Relaxed surfaces of MgCd2Te3 (Imm2)

Miller indices refer to the conventional cell with roughly a = 4.6 Å, b = 13.8 Å, c = 6.5 Å. A slab's termination, or an adsorbate's site, needn't be the most stable one. Unless it was free, the lattice is the bulk crystal's, which may come from another functional.

A (010) slab (4 Cd, 2 Mg and 6 Te atoms), relaxed in r2SCAN+rVV10:
12
Lattice="4.5968 0 0 0 6.4749 0 0 0 25.8504" pbc="T T F"
Te 2.298 4.802 6.992
Cd 0 6.089 7.831
Mg 2.298 3.341 9.336
Te 0 1.777 9.569
Te 2.298 4.931 11.668
Cd 0 0.103 11.874
Cd 2.298 3.34 13.976
Te 0 1.694 14.182
Te 2.298 5.015 16.281
Mg 0 0.104 16.514
Cd 2.298 2.852 18.02
Te 0 1.565 18.858

A (132) slab (10 Cd, 5 Mg and 15 Te atoms), relaxed in r2SCAN+rVV10 with the first 6 atoms held:
30
Lattice="7.9506 0 0 -0.0211 11.2448 0 0 0 23.6088" pbc="T T F"
Mg 0.003 0.005 11.797
Te 7.928 2.787 11.832
Cd 2.637 3.746 11.803
Te 2.622 6.57 11.776
Cd 5.289 7.494 11.808
Te 5.312 10.318 11.803
Te 7.848 2.893 6.994
Te 5.155 10.38 6.982
Te 2.491 6.629 7.052
Cd 7.57 0.26 7.78
Mg 2.273 4.005 7.756
Cd 4.895 7.753 7.802
Cd 6.682 3.693 9.417
Mg 1.348 7.479 9.419
Cd 4.009 11.197 9.412
Te 3.989 2.79 9.505
Te 6.675 6.533 9.543
Te 1.324 10.268 9.567
Te 1.324 10.297 14.038
Te 4.033 2.795 14.068
Te 6.633 6.525 14.105
Mg 6.662 3.733 14.174
Cd 1.37 7.461 14.192
Cd 4.009 11.2 14.203
Cd 7.554 0.281 15.814
Cd 2.262 4.03 15.807
Mg 4.927 7.758 15.853
Te 7.803 2.924 16.567
Te 2.543 6.661 16.607
Te 5.158 10.366 16.62

A (100) slab (10 Cd, 5 Mg and 15 Te atoms), relaxed in r2SCAN+rVV10:
30
Lattice="6.4749 0 0 0 13.7766 0 0 0 23.5735" pbc="T T F"
Te 1.653 2.273 6.96
Te 1.699 6.888 7.013
Te 1.653 11.503 6.96
Mg 0.345 0 7.715
Cd 0.375 4.587 7.766
Cd 0.375 9.19 7.766
Cd 3.063 2.284 9.385
Mg 3.087 6.888 9.406
Cd 3.063 11.493 9.385
Te 4.754 0 9.508
Te 4.694 4.606 9.509
Te 4.694 9.17 9.509
Mg 6.337 0 11.787
Te 1.51 2.263 11.787
Cd 6.364 4.594 11.787
Te 1.571 6.888 11.787
Cd 6.364 9.183 11.787
Te 1.51 11.513 11.787
Te 4.754 0 14.066
Te 4.694 4.606 14.065
Te 4.694 9.17 14.065
Cd 3.063 2.284 14.189
Mg 3.087 6.888 14.167
Cd 3.063 11.493 14.189
Cd 0.375 4.587 15.808
Cd 0.375 9.19 15.808
Mg 0.345 0 15.858
Te 1.653 2.273 16.613
Te 1.699 6.888 16.561
Te 1.653 11.503 16.613

A (130) slab (20 Cd, 10 Mg and 30 Te atoms), relaxed in r2SCAN+rVV10:
60
Lattice="6.4749 0 0 0 19.4927 0 0 0 30.6311" pbc="T T F"
Cd 0 16.244 8.63
Te 1.689 4.997 8.727
Cd 6.446 9.786 8.661
Te 4.625 14.366 8.721
Te 4.806 1.496 8.778
Te 4.584 7.924 8.767
Te 1.878 11.606 8.759
Te 1.842 18.125 8.753
Mg 6.444 3.299 9.907
Cd 3.217 3.239 10.294
Cd 0.077 6.611 10.369
Mg 3.239 9.769 10.414
Cd 0.016 13.011 10.42
Cd 3.22 16.232 10.376
Mg 6.426 19.436 10.392
Te 1.533 1.643 12.032
Te 4.917 4.839 12.039
Te 1.655 8.199 12.096
Te 4.877 11.336 12.053
Te 1.593 14.666 12.098
Te 4.899 17.797 12.065
Mg 3.241 6.493 13.602
Cd 3.255 19.458 13.621
Cd 3.252 12.992 13.651
Mg 6.454 16.22 13.725
Cd 6.471 3.237 13.804
Cd 0.009 9.775 13.759
Te 4.802 1.589 15.349
Te 1.682 4.914 15.294
Te 4.852 8.042 15.267
Te 4.919 14.569 15.337
Te 1.564 17.894 15.282
Te 1.614 11.441 15.364
Cd 3.233 16.246 16.827
Mg 3.217 3.263 16.906
Cd 3.246 9.708 16.872
Cd 0.018 0.025 17.01
Cd 0.015 6.491 16.98
Mg 0.003 12.99 17.03
Te 4.831 4.817 18.533
Te 4.893 11.284 18.535
Te 1.662 1.686 18.566
Te 1.639 8.147 18.578
Te 1.68 14.644 18.592
Te 4.771 17.84 18.599
Mg 3.188 0.047 20.239
Cd 3.253 6.472 20.211
Mg 0.002 9.714 20.217
Cd 6.457 3.251 20.255
Cd 3.314 12.872 20.262
Cd 6.455 16.244 20.337
Mg 3.207 16.184 20.724
Te 5.079 1.358 21.878
Te 1.388 5.117 21.91
Te 5.115 7.877 21.872
Te 1.347 11.559 21.864
Te 4.927 14.486 21.904
Te 1.569 17.987 21.853
Cd 3.238 3.239 22.001
Cd 3.209 9.697 21.97
